Relaxed structures from a DFT study of gaseous InMe3(OH2); name: aquatrimethylindium

They can include metastable forms and fragments. An ion may have rearranged or come apart. Learned potentials proposed many of the starting structures.

The neutral form of InMe3(OH2) (3 C, 11 H, 1 In and 1 O atoms, singlet), relaxed in ωB97X-D3(BJ):
16
pbc="F F F"
In -0.106 -0.318 0.178
C 1.501 -1.228 -0.952
H 1.699 -2.252 -0.592
H 1.249 -1.308 -2.022
H 2.443 -0.664 -0.856
C -2.15 -0.867 -0.217
H -2.844 -0.073 0.1
H -2.421 -1.784 0.331
H -2.312 -1.06 -1.289
C 0.392 0.789 1.971
H 1.393 1.248 1.908
H -0.345 1.584 2.173
H 0.396 0.124 2.851
O 0.031 1.739 -1.186
H 0.765 1.62 -1.805
H 0.308 2.45 -0.593

The cation of InMe3(OH2) (3 C, 11 H, 1 In and 1 O atoms, charge +1, doublet), relaxed in ωB97X-D3(BJ):
16
pbc="F F F"
In 0.525 -0.132 0.322
C 1.413 -1.448 -1.05
H 1.4 -2.474 -0.654
H 0.86 -1.425 -2
H 2.457 -1.152 -1.229
C -1.92 -0.895 -0.119
H -2.346 -0.709 0.872
H -1.718 -1.929 -0.417
H -2.089 -0.152 -0.906
C 0.114 0.934 2.081
H 0.988 1.539 2.365
H -0.75 1.597 1.923
H -0.116 0.239 2.901
O 0.342 1.69 -1.146
H 0.674 1.712 -2.055
H 0.166 2.605 -0.886

The anion of InMe3(OH2) (3 C, 11 H, 1 In and 1 O atoms, charge -1, doublet), relaxed in ωB97X-D3(BJ):
16
pbc="F F F"
In 0.186 0.244 -0.409
C -0.906 -0.761 1.264
H -1.635 -0.091 1.755
H -0.173 -1.067 2.034
H -1.434 -1.675 0.934
C 1.278 1.994 0.419
H 1.863 2.514 -0.358
H 0.59 2.726 0.876
H 1.982 1.654 1.203
C 1.648 -1.2 -1.255
H 1.148 -2.101 -1.651
H 2.238 -0.751 -2.073
H 2.352 -1.521 -0.465
O -3.439 0.027 -0.886
H -2.625 0.361 -1.312
H -3.074 -0.352 -0.075
